Relaxed structures from a DFT study of Mn on W's site beside an adatom of H in free-standing monolayer 2H-WSe2

They can include metastable forms and reference structures, such as a clean host or a free molecule. Learned potentials proposed many of the starting structures, and made any amorphous part.

A slab (HMnSe72W35, charge -2, net moment 4 μB), relaxed in HSE06:
109
Lattice="19.7233 0 0 -9.8616 17.0809 0 0 0 19" pbc="T T F"
Se 3.309 1.91 7.246
Se -0.004 1.99 7.23
Se 1.649 4.795 7.234
Se -8.139 16.082 7.23
Se -4.884 16.111 7.234
Se 6.592 1.896 7.26
Se 9.872 1.895 7.277
Se 13.15 1.889 7.301
Se 16.42 1.875 7.315
Se 8.226 4.749 7.273
Se 11.511 4.744 7.286
Se 14.794 4.742 7.295
Se -1.652 4.773 7.263
Se 4.938 4.761 7.26
Se -3.289 7.596 7.283
Se -0.003 7.608 7.275
Se 3.288 7.609 7.269
Se 6.578 7.601 7.277
Se 9.864 7.596 7.286
Se 13.151 7.592 7.288
Se -4.927 10.433 7.283
Se -1.642 10.439 7.278
Se 1.642 10.445 7.278
Se 4.925 10.442 7.285
Se 8.212 10.443 7.3
Se 11.504 10.44 7.295
Se -6.554 13.263 7.263
Se -3.275 13.274 7.275
Se 0.005 13.28 7.278
Se 3.288 13.285 7.302
Se 6.559 13.282 7.301
Se 9.834 13.282 7.314
Se -1.627 16.123 7.269
Se 1.644 16.125 7.286
Se 4.921 16.12 7.301
Se 8.238 16.144 7.478
Mn 0.323 0.187 8.815
W 3.383 0.002 8.894
W 8.225 2.846 8.929
W 11.501 2.846 8.947
W 1.694 2.928 8.894
W 4.943 2.854 8.909
W 18.032 2.904 8.932
W -3.278 5.708 8.947
W 0.006 5.708 8.927
W 3.284 5.713 8.921
W 6.578 5.699 8.929
W 9.864 5.694 8.941
W 13.149 5.697 8.949
W -4.927 8.542 8.948
W -1.645 8.548 8.941
W 1.644 8.549 8.935
W 4.927 8.541 8.939
W 8.216 8.536 8.947
W 11.509 8.538 8.949
W -6.557 11.387 8.947
W -3.281 11.381 8.941
W -0.002 11.386 8.942
W -4.916 14.232 8.927
W -1.636 14.229 8.935
W 11.531 14.163 8.931
W -3.272 17.068 8.921
W -0.001 17.077 8.939
W 16.323 0.01 9.008
W 14.788 2.849 8.962
W 3.277 11.378 8.95
W 6.548 11.379 8.961
W 9.861 11.382 8.962
W 8.171 14.131 9.008
W 1.631 14.229 8.951
W 4.918 14.226 8.976
W 3.267 17.061 8.962
Se 0.02 1.899 10.516
Se -8.207 16.148 10.516
Se 3.298 1.904 10.55
Se 6.574 1.897 10.577
Se 9.854 1.897 10.599
Se 13.135 1.898 10.614
Se 16.436 1.93 10.626
Se 4.93 4.745 10.577
Se 8.214 4.742 10.591
Se 11.503 4.746 10.605
Se -1.629 4.765 10.609
Se 1.652 4.764 10.593
Se 14.794 4.757 10.61
Se -3.282 7.599 10.608
Se 0.003 7.596 10.594
Se 3.284 7.591 10.594
Se 6.57 7.585 10.599
Se 9.862 7.588 10.605
Se 13.152 7.593 10.609
Se -4.922 10.438 10.608
Se -1.642 10.439 10.605
Se 1.634 10.433 10.606
Se 4.912 10.419 10.613
Se 8.211 10.426 10.614
Se 11.517 10.433 10.61
Se -6.549 13.287 10.609
Se -3.282 13.285 10.594
Se -0.009 13.279 10.607
Se 3.263 13.271 10.617
Se 9.89 13.268 10.626
Se -4.91 16.129 10.594
Se -1.646 16.129 10.594
Se 1.617 16.125 10.614
Se 6.526 13.231 10.66
Se 4.859 16.116 10.66
Se 8.162 16.099 10.665
H 7.298 15.601 11.77

A slab (HMnSe72W35, charge -2, net moment 4 μB), relaxed in HSE06:
109
Lattice="19.7233 0 0 -9.8616 17.0809 0 0 0 19" pbc="T T F"
Se 3.309 1.91 7.71
Se 6.593 1.897 7.719
Se 9.875 1.896 7.735
Se -0.002 1.981 7.707
Se 11.514 4.744 7.744
Se -1.652 4.766 7.727
Se 1.65 4.791 7.697
Se 4.94 4.76 7.719
Se 8.228 4.75 7.73
Se -3.289 7.595 7.742
Se -0.003 7.605 7.733
Se 3.289 7.609 7.726
Se 6.58 7.603 7.735
Se 9.866 7.599 7.744
Se 13.152 7.593 7.747
Se -4.928 10.435 7.742
Se -1.641 10.439 7.735
Se 1.644 10.446 7.737
Se 4.926 10.445 7.746
Se -6.559 13.267 7.727
Se -3.277 13.276 7.733
Se 0.007 13.281 7.737
Se -8.146 16.088 7.707
Se -4.887 16.114 7.697
Se -1.627 16.124 7.726
Se 1.648 16.124 7.746
Se 13.156 1.889 7.764
Se 16.425 1.864 7.791
Se 14.797 4.738 7.757
Se 8.214 10.448 7.764
Se 11.502 10.445 7.757
Se 3.294 13.289 7.77
Se 6.564 13.29 7.778
Se 9.827 13.292 7.791
Se 4.93 16.12 7.778
Se 8.233 16.14 7.959
Mn 0.302 0.174 9.293
W 3.384 0.006 9.361
W 8.227 2.848 9.386
W 11.503 2.847 9.406
W 14.791 2.849 9.429
W 1.698 2.927 9.361
W 4.946 2.855 9.37
W 18.035 2.904 9.403
W -3.278 5.708 9.408
W 0.006 5.707 9.388
W 3.286 5.713 9.38
W 6.58 5.7 9.386
W 9.866 5.696 9.398
W 13.151 5.697 9.408
W -4.926 8.543 9.405
W -1.644 8.548 9.398
W 1.644 8.549 9.393
W 4.928 8.541 9.397
W 8.217 8.538 9.406
W 11.51 8.54 9.408
W -6.557 11.388 9.408
W -3.281 11.382 9.398
W -0.002 11.386 9.399
W 3.277 11.377 9.412
W 6.547 11.378 9.427
W 9.863 11.384 9.429
W -4.916 14.232 9.388
W -1.635 14.23 9.393
W 1.63 14.23 9.412
W 11.533 14.166 9.403
W -3.271 17.069 9.38
W -0.001 17.078 9.397
W 3.266 17.061 9.427
W 16.329 0.007 9.495
W 8.17 14.137 9.495
W 4.919 14.227 9.452
Se 0.024 1.926 10.994
Se 3.306 1.908 11.017
Se 6.579 1.898 11.036
Se 4.934 4.748 11.036
Se 8.216 4.743 11.048
Se -8.181 16.138 10.994
Se 9.855 1.898 11.057
Se 13.133 1.9 11.077
Se 16.433 1.932 11.1
Se 11.504 4.747 11.063
Se -1.63 4.771 11.074
Se 1.656 4.769 11.055
Se 14.794 4.761 11.073
Se -3.281 7.601 11.067
Se 0.003 7.597 11.052
Se 3.285 7.592 11.052
Se 6.571 7.585 11.057
Se 9.863 7.588 11.063
Se 13.153 7.594 11.067
Se -4.92 10.438 11.067
Se -1.642 10.439 11.062
Se 1.632 10.432 11.065
Se 4.91 10.415 11.075
Se 8.212 10.423 11.077
Se 11.52 10.431 11.073
Se 6.516 13.213 11.139
Se -6.544 13.283 11.074
Se -3.28 13.285 11.052
Se -0.011 13.278 11.065
Se 3.257 13.267 11.082
Se 9.89 13.265 11.1
Se -4.903 16.13 11.055
Se -1.644 16.129 11.052
Se 1.613 16.125 11.075
Se 4.84 16.117 11.139
H 9.254 16.727 11.201
Se 7.957 15.981 11.303

A slab (HMnSe72W35, charge -2, net moment 6 μB), relaxed in HSE06:
109
Lattice="19.7233 0 0 -9.8616 17.0809 0 0 0 19" pbc="T T F"
Se -0.029 2.078 7.228
Se -8.055 15.999 7.166
Se 3.297 1.896 7.266
Se 6.589 1.893 7.292
Se 9.872 1.893 7.312
Se 13.159 1.884 7.335
Se 8.225 4.744 7.306
Se 11.512 4.737 7.324
Se 14.794 4.736 7.324
Se -1.667 4.849 7.26
Se 1.652 4.81 7.272
Se 4.934 4.756 7.29
Se -3.296 7.616 7.316
Se 0.001 7.628 7.302
Se 3.29 7.617 7.296
Se 6.577 7.595 7.311
Se 9.863 7.589 7.32
Se 13.15 7.587 7.322
Se -4.924 10.431 7.315
Se -1.641 10.446 7.31
Se 4.924 10.439 7.319
Se 8.211 10.437 7.335
Se 11.503 10.43 7.33
Se 1.641 10.45 7.312
Se -6.544 13.238 7.304
Se -3.269 13.27 7.306
Se 0.006 13.281 7.314
Se 3.284 13.277 7.34
Se 6.556 13.276 7.339
Se -4.875 16.107 7.277
Se -1.625 16.12 7.301
Se 1.637 16.123 7.327
Se 4.878 16.094 7.308
Se 16.469 1.855 7.39
Se 9.843 13.276 7.352
Se 8.232 16.156 7.551
Mn 0.366 0.093 8.787
W 4.932 2.845 8.935
W 1.679 2.915 8.911
W -1.622 3.022 8.949
W 3.289 5.726 8.95
W -6.507 17.066 8.914
W 8.223 2.844 8.963
W 11.506 2.837 8.983
W 14.79 2.849 8.994
W -3.29 5.727 8.977
W -0.011 5.734 8.953
W 6.574 5.691 8.961
W 9.861 5.689 8.975
W 13.155 5.691 8.983
W -4.933 8.547 8.982
W 4.926 8.539 8.972
W 8.215 8.53 8.981
W 11.507 8.528 8.984
W -1.642 8.559 8.974
W 1.648 8.556 8.968
W -6.552 11.367 8.983
W -3.28 11.381 8.976
W -0.002 11.389 8.978
W 3.277 11.373 8.987
W 6.545 11.373 8.996
W 9.862 11.373 8.996
W -4.908 14.219 8.96
W -1.635 14.228 8.972
W 1.63 14.225 8.989
W 4.907 14.224 9.017
W 11.545 14.158 8.965
W 6.401 16.992 9.044
W -3.263 17.068 8.953
W -0.008 17.077 8.976
W 3.267 17.06 9.001
W 8.172 14.113 9.052
Se -0.013 1.971 10.549
Se 3.276 1.887 10.57
Se 6.564 1.896 10.608
Se 9.852 1.896 10.635
Se 16.49 1.909 10.605
Se 4.922 4.736 10.605
Se 8.211 4.737 10.626
Se 11.504 4.74 10.637
Se 14.799 4.75 10.645
Se 1.651 4.767 10.604
Se -3.287 7.613 10.64
Se 0.007 7.61 10.627
Se 3.284 7.593 10.63
Se 6.567 7.577 10.631
Se 9.859 7.581 10.64
Se 13.151 7.586 10.644
Se -4.919 10.435 10.648
Se -1.641 10.443 10.642
Se 1.633 10.434 10.643
Se 4.912 10.413 10.65
Se 8.21 10.419 10.648
Se 11.515 10.422 10.646
Se -6.542 13.267 10.637
Se -3.279 13.283 10.632
Se -0.011 13.279 10.645
Se -8.137 16.083 10.623
Se -4.914 16.131 10.609
Se -1.649 16.127 10.633
Se 1.609 16.124 10.65
Se 13.147 1.897 10.652
Se -1.641 4.83 10.662
Se 6.522 13.22 10.699
Se 3.258 13.26 10.656
Se 9.905 13.259 10.66
Se 4.823 16.09 10.734
Se 8.16 16.079 10.692
H 7.342 15.589 11.834

A slab (HMnSe72W35, charge -2, net moment 6 μB), relaxed in HSE06:
109
Lattice="19.7233 0 0 -9.8616 17.0809 0 0 0 19" pbc="T T F"
Se -8.05 16 7.643
Se 3.299 1.898 7.748
Se -0.031 2.071 7.723
Se -1.667 4.845 7.746
Se 6.593 1.895 7.772
Se 9.877 1.895 7.795
Se 13.166 1.886 7.823
Se 8.229 4.746 7.786
Se 11.517 4.738 7.808
Se 14.799 4.731 7.814
Se 1.652 4.809 7.753
Se 4.937 4.758 7.769
Se -3.296 7.616 7.8
Se 0.001 7.628 7.783
Se 3.291 7.619 7.775
Se 6.58 7.599 7.79
Se 9.866 7.592 7.802
Se 13.152 7.587 7.807
Se -4.925 10.433 7.799
Se -1.641 10.447 7.792
Se 4.926 10.443 7.8
Se 8.214 10.443 7.82
Se 11.504 10.434 7.815
Se 1.642 10.452 7.792
Se -6.548 13.241 7.79
Se -3.271 13.272 7.789
Se 0.006 13.283 7.796
Se 3.287 13.281 7.828
Se 6.56 13.285 7.835
Se 9.836 13.287 7.847
Se -4.876 16.109 7.761
Se -1.624 16.122 7.783
Se 1.64 16.124 7.811
Se 4.884 16.094 7.806
Se 16.473 1.845 7.887
Se 8.216 16.149 8.032
Mn 0.347 0.073 9.255
W 4.935 2.848 9.415
W 8.225 2.846 9.443
W 1.684 2.916 9.395
W -1.622 3.024 9.44
W -0.009 5.734 9.436
W 3.291 5.727 9.428
W 6.577 5.693 9.439
W 1.649 8.557 9.447
W -4.909 14.222 9.444
W -6.509 17.071 9.396
W -3.262 17.071 9.435
W 11.509 2.838 9.468
W 14.796 2.845 9.486
W -3.286 5.727 9.463
W 9.864 5.691 9.457
W 13.158 5.692 9.469
W -4.931 8.548 9.466
W 4.928 8.541 9.451
W 8.217 8.533 9.463
W 11.509 8.531 9.467
W -1.641 8.56 9.456
W -6.552 11.369 9.469
W -3.279 11.383 9.459
W -0.002 11.39 9.459
W 3.277 11.373 9.469
W 6.545 11.374 9.481
W 9.865 11.377 9.484
W -8.179 14.166 9.452
W -1.635 14.23 9.454
W 1.629 14.226 9.473
W 4.906 14.224 9.511
W 6.41 16.987 9.547
W -0.007 17.079 9.458
W 3.265 17.062 9.489
W 8.172 14.126 9.555
Se -0.001 1.994 11.049
Se 3.284 1.892 11.053
Se 6.567 1.899 11.088
Se 9.853 1.898 11.117
Se 13.148 1.899 11.14
Se 16.5 1.902 11.101
Se 4.925 4.739 11.084
Se 8.212 4.74 11.106
Se 11.505 4.742 11.121
Se -1.638 4.834 11.149
Se 1.656 4.771 11.085
Se 14.803 4.751 11.133
Se -3.285 7.616 11.124
Se 0.01 7.612 11.108
Se 3.286 7.594 11.108
Se 6.569 7.579 11.11
Se 9.861 7.583 11.122
Se 13.153 7.588 11.128
Se -4.917 10.437 11.132
Se -1.64 10.444 11.124
Se 1.633 10.433 11.124
Se 4.911 10.411 11.132
Se 8.212 10.42 11.131
Se 11.517 10.424 11.132
Se -6.541 13.269 11.122
Se -3.279 13.285 11.115
Se -0.013 13.279 11.128
Se 3.253 13.257 11.142
Se -8.136 16.09 11.109
Se -4.913 16.135 11.091
Se -1.649 16.129 11.115
Se 1.605 16.125 11.134
Se 6.513 13.207 11.196
Se 9.905 13.261 11.15
Se 4.806 16.091 11.228
H 9.199 16.808 11.184
Se 7.964 15.96 11.357

A slab (HMnSe72W35, net moment 2 μB), relaxed in r2SCAN+rVV10:
109
Lattice="19.7951 0 0 -9.8975 17.143 0 0 0 19" pbc="T T F"
Se -0.001 1.915 7.849
Se 6.59 1.9 7.834
Se 9.885 1.906 7.833
Se 13.17 1.912 7.833
Se 16.427 1.954 7.794
Se -1.662 4.763 7.832
Se 1.644 4.776 7.831
Se 4.938 4.755 7.836
Se 8.236 4.761 7.835
Se 11.532 4.768 7.832
Se 14.826 4.784 7.833
Se -3.299 7.62 7.831
Se -0.002 7.619 7.836
Se 3.298 7.622 7.834
Se 6.592 7.618 7.833
Se 9.889 7.62 7.834
Se 13.19 7.625 7.832
Se -4.937 10.465 7.832
Se -1.639 10.472 7.833
Se 1.656 10.477 7.833
Se 4.951 10.478 7.834
Se 8.248 10.477 7.834
Se 11.55 10.472 7.832
Se -6.561 13.303 7.822
Se -3.278 13.322 7.832
Se 0.013 13.332 7.832
Se 3.308 13.341 7.836
Se 6.595 13.334 7.824
Se 9.908 13.332 7.842
Se -8.191 16.144 7.836
Se -4.913 16.168 7.824
Se -1.636 16.187 7.834
Se 1.657 16.195 7.832
Se 4.962 16.205 7.829
Se 3.275 1.891 7.85
Se 8.282 16.194 7.861
W 9.904 0.002 9.499
W 13.199 0.006 9.499
W 16.474 0.063 9.499
H 18.042 1.027 9.501
W 4.94 2.848 9.5
W 1.63 2.888 9.502
W 8.237 2.855 9.499
W 11.527 2.865 9.499
W 14.807 2.882 9.499
W 18.082 2.865 9.502
W -0.008 5.713 9.501
W 3.294 5.721 9.5
W 6.588 5.714 9.5
W 9.886 5.716 9.499
W 13.178 5.725 9.499
W 16.486 5.724 9.499
W -1.65 8.571 9.499
W 1.65 8.574 9.5
W 4.948 8.574 9.499
W 8.241 8.572 9.499
W 11.542 8.573 9.499
W 14.847 8.567 9.499
W -6.585 11.412 9.499
W -3.287 11.42 9.499
W 0.009 11.428 9.499
W 3.304 11.432 9.499
W 6.598 11.433 9.498
W 9.903 11.422 9.498
W -8.19 14.243 9.498
W -4.925 14.267 9.499
W -1.635 14.281 9.499
W 1.657 14.291 9.498
W 4.962 14.298 9.498
W 8.23 14.267 9.498
Mn -9.754 16.894 9.497
W -6.547 17.103 9.5
W -3.286 17.137 9.499
Se 8.284 16.194 11.135
Se -0.002 1.92 11.159
Se 3.276 1.89 11.152
Se 6.591 1.9 11.166
Se 9.886 1.906 11.165
Se 13.17 1.912 11.165
Se 16.425 1.953 11.206
Se -1.663 4.764 11.169
Se 1.644 4.777 11.171
Se 4.939 4.756 11.164
Se 8.237 4.762 11.164
Se 11.532 4.768 11.166
Se 14.825 4.784 11.166
Se -3.3 7.621 11.167
Se -0.002 7.62 11.164
Se 3.298 7.623 11.166
Se 6.593 7.618 11.165
Se 9.89 7.621 11.164
Se 13.189 7.625 11.165
Se -4.937 10.466 11.165
Se -1.639 10.473 11.165
Se 1.656 10.478 11.165
Se 4.951 10.479 11.164
Se 8.248 10.477 11.163
Se 11.55 10.472 11.165
Se -6.562 13.303 11.176
Se -3.278 13.322 11.166
Se 0.013 13.332 11.165
Se 3.308 13.341 11.161
Se 6.596 13.335 11.172
Se 9.907 13.332 11.155
Se -8.192 16.145 11.161
Se -4.913 16.167 11.175
Se -1.636 16.187 11.164
Se 1.657 16.194 11.165
Se 4.962 16.204 11.168

A slab (HMnSe72W35, net moment 2 μB), relaxed in HSE06:
109
Lattice="19.7233 0 0 -9.8616 17.0809 0 0 0 19" pbc="T T F"
Se -0.003 1.936 7.84
Se 6.567 1.893 7.837
Se 9.85 1.899 7.836
Se 13.122 1.905 7.838
Se 16.367 1.947 7.801
Se 4.921 4.74 7.838
Se 8.207 4.744 7.838
Se -1.658 4.753 7.834
Se 1.639 4.769 7.83
Se 11.49 4.75 7.836
Se 14.772 4.767 7.837
Se -3.288 7.595 7.834
Se -0.002 7.595 7.838
Se 3.286 7.598 7.836
Se 6.569 7.59 7.836
Se 9.854 7.593 7.838
Se 13.142 7.597 7.836
Se -4.917 10.425 7.836
Se -1.633 10.435 7.836
Se 1.649 10.441 7.836
Se 4.931 10.439 7.837
Se 8.217 10.438 7.838
Se 11.508 10.433 7.836
Se -6.528 13.248 7.821
Se -3.262 13.272 7.836
Se 0.013 13.283 7.836
Se 3.293 13.292 7.84
Se 6.561 13.279 7.825
Se -8.145 16.075 7.84
Se -4.886 16.105 7.822
Se -1.628 16.128 7.837
Se 1.649 16.135 7.836
Se 4.937 16.144 7.833
Se 3.263 1.885 7.856
Se 9.871 13.285 7.852
Se 8.232 16.123 7.86
W 9.868 0.002 9.499
W 13.148 0.005 9.5
W 16.405 0.059 9.5
H 17.974 1.023 9.5
W 4.924 2.84 9.499
W 8.207 2.844 9.499
W 1.624 2.895 9.499
W 11.485 2.854 9.499
W 14.753 2.872 9.5
W 18.014 2.866 9.5
W -0.008 5.699 9.499
W 3.283 5.704 9.499
W 6.564 5.693 9.499
W 9.85 5.695 9.499
W 13.13 5.705 9.499
W 16.425 5.707 9.499
W -1.645 8.542 9.499
W 1.644 8.545 9.499
W 4.93 8.542 9.499
W 8.21 8.54 9.499
W 11.501 8.541 9.499
W 14.793 8.535 9.499
W -6.558 11.369 9.499
W -3.273 11.377 9.499
W 0.009 11.387 9.499
W 3.291 11.39 9.5
W 6.571 11.389 9.499
W 9.866 11.378 9.499
W -8.144 14.175 9.499
W -4.903 14.214 9.499
W -1.627 14.229 9.499
W 1.649 14.239 9.5
W 4.939 14.243 9.5
W 8.182 14.204 9.5
Mn 9.987 16.855 9.499
W -6.503 17.037 9.499
W -3.272 17.073 9.499
Se 3.263 1.885 11.142
Se 9.871 13.284 11.147
Se 8.234 16.123 11.139
Se -0.003 1.936 11.159
Se 6.567 1.893 11.161
Se 9.849 1.9 11.162
Se 13.122 1.905 11.162
Se 16.367 1.947 11.199
Se 4.921 4.74 11.159
Se 8.206 4.744 11.16
Se -1.658 4.754 11.165
Se 1.639 4.769 11.168
Se 11.49 4.751 11.163
Se 14.772 4.768 11.162
Se -3.288 7.595 11.164
Se -0.002 7.595 11.16
Se 3.286 7.597 11.162
Se 6.569 7.59 11.162
Se 9.854 7.592 11.16
Se 13.142 7.597 11.162
Se -4.917 10.426 11.162
Se -1.633 10.435 11.163
Se 1.649 10.44 11.162
Se 4.931 10.438 11.161
Se 8.217 10.437 11.16
Se 11.509 10.433 11.162
Se -6.528 13.248 11.177
Se -3.263 13.272 11.162
Se 0.013 13.283 11.163
Se 3.293 13.291 11.159
Se 6.561 13.279 11.174
Se -8.145 16.076 11.158
Se -4.887 16.105 11.176
Se -1.628 16.128 11.161
Se 1.649 16.135 11.163
Se 4.937 16.144 11.167

A slab (HMnSe72W35, charge +1, net moment 1 μB), relaxed in rev-vdW-DF2:
109
Lattice="19.8263 0 0 -9.9132 17.1701 0 0 0 19" pbc="T T F"
Se 0.014 1.895 7.226
Se 3.323 1.918 7.198
Se 6.624 1.912 7.211
Se 9.924 1.911 7.227
Se -1.653 4.755 7.234
Se 1.657 4.788 7.201
Se 4.968 4.781 7.211
Se 8.271 4.775 7.223
Se 11.572 4.77 7.235
Se 14.872 4.759 7.244
Se -3.307 7.625 7.233
Se -0.002 7.633 7.223
Se 3.31 7.638 7.222
Se 6.617 7.639 7.227
Se 9.917 7.636 7.235
Se 13.217 7.631 7.237
Se -4.963 10.494 7.233
Se -1.653 10.492 7.228
Se 1.657 10.497 7.23
Se 4.962 10.5 7.239
Se 11.557 10.5 7.244
Se -6.622 13.361 7.234
Se -3.304 13.352 7.223
Se 0.006 13.356 7.23
Se -8.265 16.235 7.227
Se -4.938 16.211 7.201
Se -1.644 16.217 7.222
Se 1.661 16.218 7.24
Se 13.226 1.907 7.251
Se 16.519 1.869 7.275
Se 8.264 10.501 7.251
Se 3.316 13.361 7.253
Se 6.617 13.371 7.28
Se 9.878 13.371 7.275
Se 4.975 16.215 7.28
Se 8.335 16.259 7.446
Mn 0.152 0.088 8.803
W 3.329 0.004 8.878
W 6.61 0.005 8.895
W 9.913 0.005 8.911
W 13.21 0.003 8.936
W 18.175 2.848 8.926
W 1.668 2.881 8.878
W 4.968 2.869 8.887
W 8.266 2.864 8.902
W 11.566 2.864 8.92
W 14.874 2.861 8.941
W -3.302 5.717 8.919
W 0.009 5.72 8.901
W 3.31 5.722 8.895
W 6.614 5.726 8.902
W 9.917 5.726 8.913
W 13.22 5.723 8.92
W -4.957 8.585 8.916
W -1.652 8.583 8.909
W 1.653 8.583 8.905
W 4.96 8.582 8.911
W 8.263 8.584 8.92
W 11.566 8.587 8.92
W -3.307 11.448 8.909
W -0.001 11.447 8.91
W 3.304 11.444 8.923
W 6.607 11.439 8.936
W -6.613 11.452 8.919
W 9.914 11.451 8.941
W -4.955 14.318 8.902
W -1.653 14.31 8.905
W 1.649 14.31 8.923
W 11.554 14.316 8.926
W 16.484 0.004 9.011
W 4.953 14.307 8.959
W 8.246 14.274 9.011
Se 0.026 1.837 10.504
Se -8.309 16.274 10.504
Se 3.314 1.914 10.561
Se 6.61 1.912 10.578
Se 9.906 1.911 10.594
Se 13.206 1.916 10.615
Se 16.526 1.936 10.644
Se -1.634 4.77 10.595
Se 1.66 4.766 10.581
Se 4.961 4.768 10.578
Se 8.261 4.769 10.588
Se 11.564 4.773 10.6
Se 14.871 4.781 10.609
Se -3.3 7.631 10.596
Se 0.003 7.627 10.586
Se 3.304 7.623 10.585
Se 6.608 7.624 10.594
Se 9.916 7.628 10.601
Se 13.221 7.633 10.601
Se -4.954 10.497 10.596
Se -1.654 10.492 10.59
Se 1.646 10.485 10.594
Se 4.947 10.474 10.605
Se 8.263 10.479 10.615
Se 11.576 10.489 10.609
Se 3.283 13.342 10.616
Se 6.575 13.307 10.649
Se 9.939 13.344 10.645
Se -6.599 13.37 10.595
Se -3.306 13.359 10.586
Se -0.01 13.353 10.595
Se -4.956 16.225 10.581
Se -1.66 16.22 10.585
Se 1.631 16.217 10.605
Se 4.899 16.211 10.649
Se 8.189 16.175 10.797
H 7.208 15.607 11.802

A slab (HMnSe72W35, net moment 2 μB), relaxed in rev-vdW-DF2:
109
Lattice="19.8263 0 0 -9.9132 17.1701 0 0 0 19" pbc="T T F"
Se 3.31 1.914 7.218
Se 6.618 1.907 7.227
Se 9.926 1.905 7.243
Se 0.02 1.988 7.186
Se -1.655 4.779 7.247
Se 1.664 4.825 7.204
Se 4.965 4.781 7.222
Se 8.271 4.768 7.239
Se -3.307 7.633 7.248
Se 6.614 7.633 7.241
Se 9.918 7.627 7.25
Se -0.003 7.651 7.234
Se 3.31 7.651 7.233
Se -4.966 10.495 7.25
Se -1.656 10.5 7.244
Se 1.655 10.506 7.244
Se -6.63 13.358 7.248
Se -3.311 13.355 7.244
Se 0.004 13.36 7.246
Se -4.951 16.209 7.217
Se -1.648 16.216 7.24
Se 13.235 1.9 7.267
Se 16.533 1.863 7.286
Se 11.576 4.763 7.251
Se 14.878 4.754 7.258
Se 13.222 7.624 7.253
Se 4.96 10.5 7.251
Se 8.258 10.485 7.266
Se 11.561 10.486 7.263
Se 9.88 13.328 7.28
Se 3.32 13.363 7.271
Se 6.623 13.361 7.288
Se -8.286 16.221 7.256
Se 1.666 16.215 7.256
Se 4.989 16.21 7.295
Se 8.395 16.255 7.515
Mn 0.208 0.249 8.805
W 6.601 0 8.911
W 9.914 0.001 8.926
W -1.642 2.869 8.929
W 1.655 2.927 8.88
W 4.962 2.871 8.898
W 8.265 2.858 8.916
W 11.57 2.857 8.934
W -3.303 5.728 8.932
W 0.014 5.743 8.911
W 3.313 5.738 8.906
W 6.611 5.721 8.915
W 9.919 5.718 8.927
W 13.225 5.716 8.935
W -4.955 8.586 8.932
W -1.653 8.592 8.924
W 1.652 8.594 8.918
W 4.959 8.585 8.923
W 8.262 8.57 8.934
W 11.569 8.573 8.935
W -3.31 11.448 8.926
W 3.304 11.443 8.937
W -6.61 11.452 8.936
W -0.002 11.452 8.926
W -4.965 14.319 8.92
W -1.654 14.31 8.922
W 1.65 14.309 8.938
W 11.527 14.253 8.944
W -6.595 17.159 8.894
W 14.886 2.856 8.952
W 6.598 11.433 8.95
W 9.91 11.425 8.957
W 8.26 14.209 9.031
W 4.964 14.301 8.974
W 3.306 17.165 8.95
W 6.587 17.164 9.018
Se 0.041 1.911 10.536
Se -8.341 16.266 10.508
Se 3.297 1.916 10.559
Se 6.601 1.91 10.589
Se 9.908 1.906 10.607
Se 13.217 1.911 10.626
Se 16.547 1.928 10.647
Se -1.632 4.786 10.601
Se 1.665 4.795 10.594
Se 4.956 4.767 10.589
Se 8.259 4.763 10.599
Se 11.567 4.766 10.613
Se 14.878 4.774 10.622
Se -3.299 7.637 10.611
Se 0.003 7.641 10.601
Se 3.304 7.633 10.598
Se 6.604 7.617 10.606
Se 9.916 7.618 10.614
Se 13.225 7.625 10.615
Se -4.957 10.497 10.613
Se -1.655 10.498 10.606
Se 1.645 10.491 10.609
Se 4.944 10.472 10.62
Se 8.254 10.461 10.629
Se 11.579 10.472 10.622
Se 3.288 13.343 10.628
Se -6.608 13.368 10.617
Se -3.312 13.361 10.601
Se -0.01 13.356 10.611
Se -4.971 16.225 10.599
Se -1.664 16.22 10.599
Se 1.637 16.215 10.618
Se 6.574 13.291 10.675
Se 9.942 13.296 10.675
Se 4.916 16.208 10.661
Se 8.234 16.149 10.774
H 7.263 15.631 11.814
